Relaxed point defects in Ti3HfC4 (R-3m)

Each is one defect in a periodic cell, named by the atoms that it adds and removes. Nearby atoms may have rearranged, and its site needn't be the most stable one. Unless it was free, the lattice is the bulk crystal's, which may come from another functional.

Cu in place of one Hf atom (C36CuHf8Ti27), relaxed in r2SCAN:
72
Lattice="-1.5624 -0.902 -10.1619 -7.8118 0.902 10.1619 10.9365 6.3142 -20.3238" pbc="T T T"
C 9.364 5.406 -26.795
Cu 7.812 4.51 -25.405
C 6.26 3.614 -24.015
Ti 6.266 5.401 -22.809
Ti 9.358 5.403 -22.806
C 4.683 4.509 -21.557
C 7.812 4.51 -21.569
Ti 3.122 3.616 -20.313
Ti 6.249 3.608 -20.319
Ti 4.69 6.306 -20.334
C 4.686 2.706 -19.085
C 3.129 5.413 -19.09
C 6.247 5.415 -19.09
C 9.374 5.412 -19.079
Ti 3.121 1.802 -17.849
Ti 1.545 4.522 -17.838
Ti 4.688 4.515 -17.845
Ti 7.828 4.52 -17.841
C 3.113 3.616 -16.605
C 6.262 3.615 -16.606
C 4.688 6.312 -16.611
C 7.825 6.308 -16.631
Hf 1.543 2.739 -15.243
Hf 4.687 2.706 -15.246
Hf 3.086 5.413 -15.244
Hf 6.288 5.412 -15.241
C -0.001 1.818 -13.88
C 3.122 1.803 -13.876
C 1.549 4.517 -13.855
C 4.686 4.512 -13.874
Ti 1.567 0.904 -12.637
Ti -0.001 3.629 -12.647
Ti 3.123 3.611 -12.642
Ti 6.25 3.608 -12.638
Ti 4.687 6.309 -12.641
C 0.001 0.001 -11.401
C -1.565 2.703 -11.395
C 1.566 2.703 -11.394
C 4.685 2.705 -11.411
C 3.127 5.409 -11.395
Ti -3.119 1.798 -10.151
Ti -0.006 1.811 -10.173
Ti 3.125 1.804 -10.162
Ti 1.565 4.506 -10.162
C -1.559 0.905 -8.928
C 1.564 0.903 -8.913
C 0.001 3.605 -8.928
C 3.126 3.603 -8.93
Ti -3.123 -0.021 -7.676
Ti -0.001 0 -7.685
Ti -1.558 2.704 -7.683
Ti 1.561 2.709 -7.682
C 1.563 4.525 -6.469
C -3.123 1.79 -6.444
C -0.001 1.806 -6.449
C 3.127 1.805 -6.447
Hf -4.668 0.869 -5.081
Hf -1.581 0.869 -5.083
Hf 1.563 0.902 -5.078
Hf 0.019 3.642 -5.079
C -6.238 -0.008 -3.718
C -3.125 -0.014 -3.693
C -0.012 -0.007 -3.718
C -1.561 2.705 -3.712
Ti -3.123 1.801 -2.48
Ti -0.005 1.806 -2.479
C -4.688 0.907 -1.232
C -1.563 0.906 -1.233
Ti -3.127 0.004 0
Ti 0 0 -0.005
C -3.129 1.808 1.232
Ti -4.686 0.899 2.48

Cu in place of one Ti atom (C36CuHf9Ti26), relaxed in r2SCAN:
72
Lattice="-1.5624 -0.902 -10.1619 -7.8118 0.902 10.1619 10.9365 6.3142 -20.3238" pbc="T T T"
C 9.375 5.412 -26.791
Hf 7.813 4.511 -25.405
C 6.249 3.608 -24.034
Ti 6.251 5.416 -22.793
Ti 9.388 5.42 -22.773
C 4.68 4.515 -21.555
C 7.819 4.514 -21.556
Ti 6.249 3.608 -20.322
Ti 7.815 6.313 -20.322
C 4.689 2.707 -19.086
C 3.142 5.402 -19.079
C 6.249 5.411 -19.084
C 9.355 5.401 -19.079
Ti 3.126 1.805 -17.852
Ti 1.561 4.526 -17.878
Ti 4.686 4.513 -17.852
Ti 7.812 4.51 -17.85
C 3.129 3.606 -16.61
C 6.248 3.607 -16.623
C 4.689 6.312 -16.609
C 7.809 6.313 -16.61
Hf 1.558 2.71 -15.255
Hf 4.687 2.706 -15.243
Hf 3.125 5.412 -15.243
Hf 6.248 5.418 -15.231
C 0.003 1.806 -13.876
C 3.126 1.805 -13.863
C 1.563 4.507 -13.876
C 4.687 4.506 -13.876
Ti 1.562 0.902 -12.636
Ti 0.005 3.608 -12.632
Ti 3.123 3.61 -12.634
Ti 6.248 3.607 -12.634
Ti 4.674 6.324 -12.608
C 0.019 0.011 -11.406
C -1.562 2.697 -11.393
C 1.564 2.705 -11.402
C 4.685 2.705 -11.4
C 3.125 5.392 -11.406
Ti -0.001 1.801 -10.163
Ti 3.125 1.804 -10.164
Ti 1.563 4.513 -10.16
Ti 4.686 4.513 -10.162
C -1.563 0.922 -8.917
C 1.556 0.898 -8.93
C -0.001 3.609 -8.922
C 3.124 3.617 -8.931
Ti -3.111 -0.01 -7.716
Ti -0.014 -0.008 -7.713
Ti -1.561 2.704 -7.69
Ti 1.558 2.707 -7.692
C 3.126 1.805 -6.451
C -3.124 1.808 -6.448
C -0.001 1.807 -6.447
C 1.56 4.509 -6.448
Hf -4.686 0.896 -5.093
Hf -1.562 0.902 -5.081
Hf 1.561 0.901 -5.081
Hf 0.004 3.604 -5.069
C -6.247 0.002 -3.714
C -3.127 0.002 -3.714
C 0 0 -3.695
C -1.566 2.708 -3.714
Ti -3.123 1.802 -2.472
Ti 0.002 1.788 -2.446
C -4.687 0.904 -1.24
C -1.579 0.913 -1.245
Ti -6.252 0.001 -0.002
Cu 0 0 0
Ti -1.561 2.704 0
C -3.117 1.799 1.231
Ti -4.689 0.898 2.47

Cu in place of one C atom (C35CuHf9Ti27), relaxed in r2SCAN:
72
Lattice="-1.5624 -0.902 -10.1619 -7.8118 0.902 10.1619 10.9365 6.3142 -20.3238" pbc="T T T"
C 9.373 5.411 -26.78
Hf 7.813 4.511 -25.425
C 6.254 3.61 -24.03
Ti 6.235 5.397 -22.825
Ti 9.372 5.411 -22.772
C 4.687 4.505 -21.568
C 7.815 4.512 -21.552
Ti 6.255 3.611 -20.324
C 4.687 2.706 -19.088
C 3.134 5.413 -19.085
C 6.24 5.413 -19.091
Cu 9.376 5.413 -19.109
Ti 3.122 1.803 -17.852
Ti 4.684 4.512 -17.854
Ti 7.669 4.428 -17.751
Ti 1.705 4.429 -17.75
C 3.13 3.605 -16.601
C 6.245 3.605 -16.6
C 4.687 6.315 -16.605
C 7.814 6.313 -16.622
Hf 1.561 2.697 -15.222
Hf 4.689 2.707 -15.21
Hf 3.132 5.421 -15.212
Hf 6.239 5.416 -15.231
C -0.001 1.806 -13.872
C 3.125 1.804 -13.869
C 1.56 4.508 -13.873
C 4.684 4.512 -13.869
Ti 1.56 0.9 -12.663
Ti -0.02 3.604 -12.663
Ti 3.142 3.602 -12.653
Ti 4.706 6.305 -12.651
Ti 6.254 3.611 -12.622
C 0.011 0.006 -11.412
C -1.567 2.708 -11.407
C 1.563 2.693 -11.407
C 4.691 2.708 -11.403
C 3.121 5.414 -11.386
Ti -1.411 -0.814 -10.271
Ti 1.561 4.336 -10.269
Ti 0.002 1.806 -10.161
Ti 3.124 1.804 -10.162
Ti 4.682 4.513 -10.164
C -1.557 0.91 -8.924
C 1.562 0.902 -8.924
C -0.004 3.6 -8.929
C 3.129 3.6 -8.925
Ti -0.005 -0.003 -7.686
Ti -1.562 2.702 -7.692
Ti 1.562 2.71 -7.685
Ti -3.124 0.165 -7.588
C 1.562 4.512 -6.46
C -3.124 1.81 -6.439
C 0.001 1.803 -6.443
C 3.124 1.804 -6.446
Hf -4.696 0.905 -5.06
Hf 1.559 0.9 -5.091
Hf -0.002 3.597 -5.069
Hf -1.552 0.904 -5.05
C -6.248 -0.002 -3.71
C -3.127 -0.001 -3.711
C 0.001 0.001 -3.714
C -1.562 2.703 -3.707
Ti -3.122 1.822 -2.491
Ti 0.001 1.825 -2.489
C -4.698 0.909 -1.245
C -1.562 0.898 -1.224
Ti -3.276 0.086 -0.108
Ti -6.247 0.001 0.001
Ti -1.562 2.7 -0.002
C -3.13 1.812 1.236
Ti -4.684 0.9 2.477
